Relaxed surfaces of TiWB3 (Cmcm)

Miller indices refer to the conventional cell with roughly a = 3.2 Å, b = 19.1 Å, c = 3.1 Å. A slab's termination, or an adsorbate's site, needn't be the most stable one. Unless it was free, the lattice is the bulk crystal's, which may come from another functional.

A (131) slab (30 B, 10 Ti and 10 W atoms), relaxed in r2SCAN:
50
Lattice="4.4176 0 0 0.9602 10.0264 0 0 0 24.1359" pbc="T T F"
B 2.949 1.829 7.426
B 2.907 8.795 7.585
B 1.82 5.93 7.747
B 1.879 0.446 7.785
W 0.724 2.366 7.807
Ti 5.032 9.659 7.857
Ti 3.96 6.793 8.025
B 1.778 7.612 8.103
W 2.905 4.04 8.233
B 0.683 4.723 8.161
B 0.822 0.933 9.45
B 5.146 8.063 9.568
W 3.012 1.617 9.752
B 4.08 5.25 9.769
Ti 2.93 8.907 9.914
Ti 1.868 6.053 10.093
W 0.786 3.302 10.231
B 5.141 9.706 10.159
B 4.078 6.893 10.336
B 3.005 3.998 10.492
B 3.129 0.208 11.56
B 3.034 7.335 11.698
W 0.906 0.919 11.781
B 1.968 4.514 11.876
Ti 0.826 8.178 11.988
Ti 4.168 5.318 12.148
B 3.026 8.982 12.26
W 3.128 2.551 12.355
B 1.96 6.161 12.438
B 0.905 3.262 12.576
B 1.989 9.498 13.644
B 0.917 6.603 13.8
W 3.249 0.168 13.904
B 4.271 3.791 13.976
Ti 3.127 7.443 14.043
Ti 2.065 4.589 14.222
W 1.022 1.853 14.384
B 0.914 8.246 14.367
B 4.266 5.433 14.568
B 3.212 2.537 14.686
W 2.09 9.456 15.903
B 3.217 5.884 16.033
B 4.312 8.774 15.974
Ti 1.034 6.703 16.111
W 3.31 1.103 16.329
Ti 4.38 3.837 16.279
B 2.155 3.024 16.351
B 3.175 7.566 16.389
B 2.088 4.701 16.551
B 1.085 1.641 16.71

A (111) slab (30 B, 10 Ti and 10 W atoms), relaxed in r2SCAN:
50
Lattice="4.4176 0 0 -1.1525 9.5284 0 0 0 25.1078" pbc="T T F"
B -0.48 7.162 7.449
Ti 1.658 7.975 7.567
B -0.472 8.809 7.637
B 0.644 3.077 8.003
B 2.81 6.044 8.1
W 2.824 3.692 8.251
W 0.622 5.404 8.318
B 3.988 0.121 8.624
B 3.992 1.863 8.74
Ti 1.768 0.995 8.827
B 1.781 6.92 9.573
Ti -0.437 7.761 9.72
B 1.787 8.655 9.746
B 2.947 2.629 10.159
W 0.715 3.373 10.318
W 2.911 5.114 10.429
B 0.709 5.851 10.545
B 0.719 9.38 10.939
Ti 4.086 0.733 11.025
B 1.875 1.578 11.129
B -0.338 6.664 11.772
Ti 1.861 7.51 11.87
B -0.337 8.396 11.964
B 0.82 2.399 12.377
W 3.02 3.139 12.441
W 0.822 4.856 12.666
B 3.022 5.596 12.731
B 3.026 9.128 13.144
Ti 1.981 0.485 13.238
B 4.18 1.332 13.336
B 1.967 6.417 13.979
Ti -0.244 7.263 14.083
B 1.97 8.143 14.169
B 3.133 2.144 14.563
W 0.93 2.882 14.679
W 3.127 4.622 14.79
B 0.895 5.366 14.949
Ti 4.279 0.235 15.388
B 0.903 8.868 15.361
B 2.061 1.075 15.534
Ti 2.074 7 16.281
B -0.15 6.132 16.367
B -0.147 7.875 16.484
W 3.22 2.591 16.79
W 1.018 4.303 16.856
B 1.032 1.951 17.008
B 3.198 4.918 17.105
Ti 2.184 0.02 17.541
B 3.161 8.714 17.471
B -0.096 0.833 17.659

A (170) slab (30 B, 10 Ti and 10 W atoms), relaxed in r2SCAN:
50
Lattice="3.055 0 0 0 14.6392 0 0 0 23.7951" pbc="T T F"
B 2.291 7.18 7.347
B 0.764 6.555 7.485
B 0.764 11.303 7.492
B 2.291 0.844 7.551
W 2.291 4.938 7.798
Ti 0.764 8.878 7.791
Ti 2.291 12.983 7.805
B 2.291 10.67 7.912
B 0.764 0.152 7.966
W 0.764 2.477 8.012
B 2.291 9.537 9.386
B 0.764 13.674 9.441
B 2.291 3.218 9.543
W 2.291 7.231 9.698
Ti 0.764 11.309 9.808
Ti 2.291 0.81 9.891
W 0.764 4.903 10.015
B 0.764 8.918 10.115
B 2.291 13.101 10.114
B 0.764 2.578 10.232
B 2.291 11.981 11.468
B 0.764 1.468 11.578
B 2.291 5.651 11.615
W 2.291 9.665 11.742
Ti 0.764 13.745 11.849
Ti 2.291 3.264 11.946
W 0.764 7.343 12.053
B 2.291 0.901 12.217
B 0.764 11.358 12.18
B 0.764 5.028 12.327
B 2.291 14.431 13.563
B 0.764 3.907 13.681
B 2.291 8.091 13.68
W 2.291 12.105 13.78
Ti 0.764 1.559 13.904
Ti 2.291 5.699 13.987
W 0.764 9.778 14.098
B 0.764 13.791 14.252
B 2.291 3.334 14.354
B 0.764 7.471 14.409
B 2.291 2.218 15.829
W 2.291 14.532 15.783
B 0.764 6.338 15.883
Ti 0.764 4.025 15.99
Ti 2.291 8.13 16.004
W 0.764 12.071 15.997
B 0.764 1.525 16.244
B 2.291 5.706 16.303
B 2.291 10.454 16.31
B 0.764 9.829 16.448

A (101) slab (60 B, 20 Ti and 20 W atoms), relaxed in r2SCAN:
100
Lattice="4.4176 0 0 0 18.9286 0 0 0 24.6703" pbc="T T F"
B 2.822 12.716 7.333
B 0.613 15.677 7.333
B 0.562 0.544 7.457
Ti 2.854 1.39 7.485
B 0.574 2.206 7.473
B 2.783 7.258 7.473
Ti 0.646 8.074 7.485
B 2.77 8.92 7.457
W 0.637 13.37 7.511
W 2.846 15.023 7.511
B 3.894 11.615 8.223
B 1.685 16.778 8.223
B 1.688 3.246 8.261
B 3.897 6.219 8.261
B 3.889 9.871 8.337
B 1.68 18.522 8.337
Ti 1.687 10.774 8.428
Ti 3.896 17.619 8.428
W 3.88 3.84 8.547
W 1.671 5.624 8.547
B 2.72 0.442 9.564
Ti 0.527 1.327 9.645
B 2.722 2.189 9.605
B 0.513 7.276 9.605
Ti 2.735 8.137 9.645
B 0.512 9.022 9.564
B 0.522 12.559 9.559
W 2.75 13.331 9.587
W 0.541 15.061 9.587
B 2.731 15.834 9.559
Ti 3.79 10.778 10.644
B 1.591 11.627 10.647
B 3.8 16.766 10.647
Ti 1.581 17.615 10.644
B 3.792 3.129 10.682
W 1.588 3.857 10.692
W 3.797 5.607 10.692
B 1.583 6.335 10.682
B 1.586 9.888 10.66
B 3.795 18.505 10.66
B 0.429 0.435 11.794
Ti 2.65 1.325 11.807
B 0.426 2.18 11.805
B 2.635 7.285 11.805
Ti 0.441 8.139 11.807
B 2.638 9.029 11.794
B 2.643 12.59 11.784
W 0.442 13.334 11.76
W 2.651 15.059 11.76
B 0.434 15.803 11.784
B 1.487 3.126 12.886
W 3.687 3.87 12.91
W 1.478 5.595 12.91
B 3.695 6.338 12.886
B 3.7 9.9 12.877
Ti 1.479 10.789 12.863
B 3.704 11.644 12.865
B 1.495 16.749 12.865
Ti 3.688 17.603 12.863
B 1.492 18.493 12.877
B 2.543 0.424 14.01
Ti 0.339 1.314 14.026
B 2.538 2.163 14.023
B 0.33 7.302 14.023
Ti 2.548 8.15 14.026
B 0.334 9.041 14.01
B 0.337 12.593 13.989
W 2.541 13.321 13.979
W 0.332 15.072 13.979
B 2.546 15.799 13.989
Ti 3.603 10.792 15.025
Ti 1.394 17.601 15.025
B 3.608 3.094 15.112
W 1.379 3.867 15.083
W 3.588 5.597 15.083
B 1.399 6.37 15.112
B 1.409 9.907 15.106
B 1.407 11.653 15.066
B 3.616 16.74 15.066
B 3.618 18.486 15.106
W 0.249 13.304 16.123
W 2.458 15.089 16.123
Ti 2.442 1.31 16.242
Ti 0.233 8.155 16.242
B 0.24 0.407 16.333
B 2.449 9.058 16.333
B 0.236 2.151 16.448
B 2.444 7.313 16.448
B 2.441 12.71 16.409
B 0.232 15.683 16.409
W 3.492 3.905 17.159
W 1.283 5.559 17.159
B 3.568 10.009 17.213
Ti 1.275 10.854 17.186
B 3.555 11.671 17.197
B 1.346 16.722 17.197
Ti 3.484 17.538 17.186
B 1.359 18.384 17.213
B 1.307 3.251 17.337
B 3.516 6.213 17.337
